Relaxed structures: P63/mmc Tm(0001) on 4H SiC(0001)A

3 cells of Tm(0001) on 4 of SiC(0001)A, with [01-10] along [11-20]; the film is strained by +0.1% and +0.1% in the plane and +0.0% along its normal. The learned potential PET-MAD placed the film on the substrate, for up to three pairs of terminations. DFT then relaxed up to 6 Å on each side of the interface, with the rest of the substrate held and the rest of the film rigid, and the same atoms of each slab alone.

The interface (C40Si40Tm15), relaxed in r2SCAN+rVV10:
95
Lattice="6.1479 0 0 -3.074 5.3243 0 0 0 51.2" pbc="T T F"
Si 3.072 1.773 6.707
C 1.629 0.942 7.635
C 4.512 0.941 7.633
C 3.071 3.441 7.63
C -0.004 3.549 7.768
Si 3.071 5.324 7.979
Si -1.455 2.71 8.327
Si 1.448 2.712 8.325
Si -0.003 5.225 8.327
C 3.073 5.324 10.034
C 3.073 0.009 10.206
C 1.545 2.656 10.204
C 4.6 2.656 10.204
Si -0.001 1.761 10.771
Si 3.073 1.773 10.804
Si -1.55 4.443 10.771
Si 1.548 4.443 10.772
C 0 1.775 12.674
C 3.074 1.775 12.674
C -1.537 4.437 12.674
C 1.537 4.437 12.674
Si 0 0 13.297
Si 3.074 0 13.297
Si -1.537 2.662 13.297
Si 1.537 2.662 13.297
C 0 0 15.183
C 3.074 0 15.183
C -1.537 2.662 15.183
C 1.537 2.662 15.183
Si 1.537 0.887 15.813
Si 4.611 0.887 15.813
Si 0 3.549 15.813
Si 3.074 3.549 15.813
C 1.537 0.887 17.705
C 4.611 0.887 17.705
C 0 3.549 17.705
C 3.074 3.549 17.705
Si 0 0 18.328
Si 3.074 0 18.328
Si -1.537 2.662 18.328
Si 1.537 2.662 18.328
C 0 0 20.214
C 3.074 0 20.214
C -1.537 2.662 20.214
C 1.537 2.662 20.214
Si 0 1.775 20.845
Si 3.074 1.775 20.845
Si -1.537 4.437 20.845
Si 1.537 4.437 20.845
C 0 1.775 22.737
C 3.074 1.775 22.737
C -1.537 4.437 22.737
C 1.537 4.437 22.737
Si 0 0 23.36
Si 3.074 0 23.36
Si -1.537 2.662 23.36
Si 1.537 2.662 23.36
C 0 0 25.245
C 3.074 0 25.245
C -1.537 2.662 25.245
C 1.537 2.662 25.245
Si 1.537 0.887 25.88
Si 4.611 0.884 25.877
Si 0.003 3.551 25.877
Si 3.071 3.551 25.877
C 1.537 0.887 27.759
C 4.611 0.885 27.775
C 0.002 3.551 27.775
C 3.071 3.551 27.775
Si 0.001 0 28.41
Si 3.074 0.001 28.409
Si -1.537 2.662 28.357
Si 1.536 2.662 28.409
C 0.02 0.011 30.277
C 3.056 0.012 30.277
C 1.536 2.64 30.277
C -1.537 2.663 30.265
Si 0.005 1.77 30.798
Si 3.067 1.773 30.798
Si -1.534 4.444 30.798
Tm 1.537 4.437 31.682
Tm 1.536 0.887 33.029
Tm -1.537 2.664 33.095
Tm 5.613 0.82 35.747
Tm 2.508 2.704 35.753
Tm -0.461 4.454 35.756
Tm 1.532 0.887 38.471
Tm 4.606 2.662 38.471
Tm 1.532 4.437 38.471
Tm 5.627 0.879 41.37
Tm 2.553 2.654 41.37
Tm -0.521 4.429 41.37
Tm 1.531 0.874 44.154
Tm 4.605 2.648 44.154
Tm 1.531 4.423 44.154

The strained slab of P63/mmc Tm(0001) alone (Tm15), relaxed in r2SCAN+rVV10:
15
Lattice="6.1479 0 0 -3.074 5.3243 0 0 0 25.6" pbc="T T F"
Tm 1.518 0.871 7.355
Tm 4.593 2.646 7.357
Tm 1.518 4.421 7.353
Tm 5.625 0.885 10.055
Tm 2.551 2.66 10.054
Tm -0.523 4.435 10.055
Tm 1.529 0.889 12.814
Tm 4.603 2.664 12.814
Tm 1.529 4.439 12.814
Tm 5.624 0.882 15.713
Tm 2.55 2.656 15.713
Tm -0.524 4.431 15.713
Tm 1.528 0.876 18.497
Tm 4.602 2.651 18.497
Tm 1.528 4.426 18.497

The interface (C40Si40Tm15), relaxed in r2SCAN+rVV10:
95
Lattice="6.1479 0 0 -3.074 5.3243 0 0 0 50.4" pbc="T T F"
C 1.532 0.915 6.561
C 0.015 3.538 6.571
C 3.045 3.537 6.566
Si 1.531 2.664 6.992
Si -1.545 2.845 7.067
Si -2.903 5.225 7.076
Si -0.171 5.233 7.069
C 3.09 0.01 8.976
C 6.129 0.01 8.978
C 4.609 2.639 8.977
C 1.536 2.662 8.982
Si 0.011 1.781 9.583
Si 3.061 1.78 9.584
Si -1.537 4.435 9.586
Si 1.536 4.423 9.583
C 0 1.775 11.48
C 3.074 1.775 11.48
C -1.537 4.437 11.48
C 1.537 4.437 11.48
Si 0 0 12.103
Si 3.074 0 12.103
Si -1.537 2.662 12.103
Si 1.537 2.662 12.103
C 0 0 13.988
C 3.074 0 13.988
C -1.537 2.662 13.988
C 1.537 2.662 13.988
Si 1.537 0.887 14.619
Si 4.611 0.887 14.619
Si 0 3.549 14.619
Si 3.074 3.549 14.619
C 1.537 0.887 16.511
C 4.611 0.887 16.511
C 0 3.549 16.511
C 3.074 3.549 16.511
Si 0 0 17.134
Si 3.074 0 17.134
Si -1.537 2.662 17.134
Si 1.537 2.662 17.134
C 0 0 19.02
C 3.074 0 19.02
C -1.537 2.662 19.02
C 1.537 2.662 19.02
Si 0 1.775 19.65
Si 3.074 1.775 19.65
Si -1.537 4.437 19.65
Si 1.537 4.437 19.65
C 0 1.775 21.542
C 3.074 1.775 21.542
C -1.537 4.437 21.542
C 1.537 4.437 21.542
Si 0 0 22.166
Si 3.074 0 22.166
Si -1.537 2.662 22.166
Si 1.537 2.662 22.166
C 0 0 24.051
C 3.074 0 24.051
C -1.537 2.662 24.051
C 1.537 2.662 24.051
Si 1.537 0.887 24.682
Si 4.611 0.887 24.682
Si 0 3.549 24.682
Si 3.074 3.549 24.682
C 1.543 0.886 26.584
C 4.632 0.9 26.57
C 3.047 3.537 26.577
C -0.009 3.576 26.578
Si 3.104 0.033 27.21
Si -1.545 2.68 27.183
Si 1.493 2.656 27.213
Si -3.064 5.307 27.19
C -1.555 2.702 29.047
C 3.15 0.084 29.122
C 1.413 2.639 29.12
C -3.046 5.279 29.065
Si 3.02 1.909 29.718
Si 1.577 4.405 29.734
Si -1.43 4.469 29.706
Si -0.16 1.683 29.76
C -0.464 1.337 31.589
Tm 3.626 0.492 31.998
Tm 1.161 2.627 32.135
Tm -2.606 4.586 32.209
Tm -1.113 2.204 34.686
Tm 2.018 0.436 35.116
Tm 1.959 3.97 35.181
Tm 4.024 0.427 37.77
Tm 0.95 2.202 37.77
Tm -2.124 3.977 37.77
Tm 1.972 0.419 40.67
Tm -1.102 2.194 40.67
Tm 1.972 3.969 40.67
Tm 4.023 0.414 43.454
Tm 0.949 2.188 43.454
Tm -2.124 3.963 43.454

The interface (C40Si40Tm15), relaxed in r2SCAN+rVV10:
95
Lattice="6.1479 0 0 -3.074 5.3243 0 0 0 51.2" pbc="T T F"
C 0.018 0.01 6.879
C 3.049 0.013 6.885
C 1.536 2.64 6.888
Si 1.532 0.888 7.316
Si 4.608 0.702 7.389
Si 0.149 3.639 7.386
Si 2.921 3.638 7.385
C 1.536 0.887 9.303
C 4.61 0.903 9.298
C -0.016 3.542 9.297
C 3.088 3.54 9.297
Si 0.014 0.008 9.882
Si 3.058 0.009 9.883
Si 1.536 2.645 9.882
Si 4.611 2.661 9.891
C 0 0 11.782
C 3.074 0 11.782
C -1.537 2.662 11.782
C 1.537 2.662 11.782
Si 0 1.775 12.412
Si 3.074 1.775 12.412
Si -1.537 4.437 12.412
Si 1.537 4.437 12.412
C 0 1.775 14.304
C 3.074 1.775 14.304
C -1.537 4.437 14.304
C 1.537 4.437 14.304
Si 0 0 14.927
Si 3.074 0 14.927
Si -1.537 2.662 14.927
Si 1.537 2.662 14.927
C 0 0 16.813
C 3.074 0 16.813
C -1.537 2.662 16.813
C 1.537 2.662 16.813
Si 1.537 0.887 17.444
Si 4.611 0.887 17.444
Si 0 3.549 17.444
Si 3.074 3.549 17.444
C 1.537 0.887 19.335
C 4.611 0.887 19.335
C 0 3.549 19.335
C 3.074 3.549 19.335
Si 0 0 19.959
Si 3.074 0 19.959
Si -1.537 2.662 19.959
Si 1.537 2.662 19.959
C 0 0 21.844
C 3.074 0 21.844
C -1.537 2.662 21.844
C 1.537 2.662 21.844
Si 0 1.775 22.475
Si 3.074 1.775 22.475
Si -1.537 4.437 22.475
Si 1.537 4.437 22.475
C 0 1.775 24.367
C 3.074 1.775 24.367
C -1.537 4.437 24.367
C 1.537 4.437 24.367
Si 0 0 24.99
Si 3.074 0 24.99
Si -1.537 2.662 24.99
Si 1.537 2.662 24.99
C 3.097 0.017 26.879
C 1.517 2.651 26.874
C 4.594 2.684 26.884
C 3.073 5.321 26.884
Si 1.547 0.87 27.5
Si 4.638 0.921 27.522
Si 3.029 3.545 27.517
Si -0.009 3.567 27.496
C 1.566 0.838 29.383
C 4.687 0.975 29.445
C 2.947 3.531 29.428
C -0.023 3.591 29.369
Si 3.183 0.032 30.028
Si -1.599 2.804 30.041
Si 1.381 2.57 30.073
Si -3.037 5.292 30.061
C 1.084 2.209 31.897
Tm 5.167 1.405 32.33
Tm 1.998 0.134 32.526
Tm 2.655 3.533 32.495
Tm 0.381 3.112 35.05
Tm 3.519 1.337 35.443
Tm -2.687 4.878 35.513
Tm -0.627 1.331 38.104
Tm 2.447 3.106 38.104
Tm -0.627 4.881 38.104
Tm 3.468 1.323 41.004
Tm 0.394 3.098 41.004
Tm -2.68 4.873 41.004
Tm -0.628 1.318 43.788
Tm 2.446 3.092 43.788
Tm -0.628 4.867 43.788
